Relaxed structures from a DFT study of the gas-phase silylation Ir(acac)(CO)2 + SiH2Cl2 → Ir(SiHCl2)(CO)2 + Hacac; Hacac: acetylacetone (enol), acac: acetylacetonate

They can include metastable forms and fragments. Learned potentials proposed many of the starting structures.

A free molecule (2 C, 2 Cl, 1 H, 1 Ir, 2 O and 1 Si atoms, singlet), relaxed in ωB97X-D3(BJ):
9
pbc="F F F"
Ir 0.216 0.475 -0.041
C 0.943 2.267 0.172
O 1.35 3.32 0.31
C 1.571 -0.17 -1.095
O 2.404 -0.601 -1.755
Cl -0.996 -2.792 1.59
Si -1.225 -1.312 0.203
H -2.392 -1.716 -0.61
Cl -1.87 0.528 1.226

An intermediate (7 C, 2 Cl, 9 H, 1 Ir, 4 O and 1 Si atoms, singlet), relaxed in ωB97X-D3(BJ):
24
pbc="F F F"
Ir -0.746 0.51 -1.158
C 1.303 -3.267 -0.045
H 0.466 -3.931 -0.311
H 2.038 -3.326 -0.863
H 1.764 -3.614 0.888
C 0.789 -1.85 0.051
O 0.267 -1.4 -1.009
C 0.933 -1.15 1.271
H 1.403 -1.688 2.094
C 0.579 0.18 1.513
C 0.875 0.798 2.857
H 1.508 1.686 2.711
H -0.069 1.14 3.306
H 1.375 0.098 3.539
O 0.015 0.99 0.696
C -1.62 0.091 -2.751
O -2.168 -0.191 -3.708
C 0.849 1.416 -2.005
O 1.719 1.966 -2.471
Cl -1.131 4.088 -1.859
Si -2.013 2.438 -0.966
H -2.235 2.831 0.44
H -2.014 -0.117 -0.395
Cl -3.886 2.302 -1.825
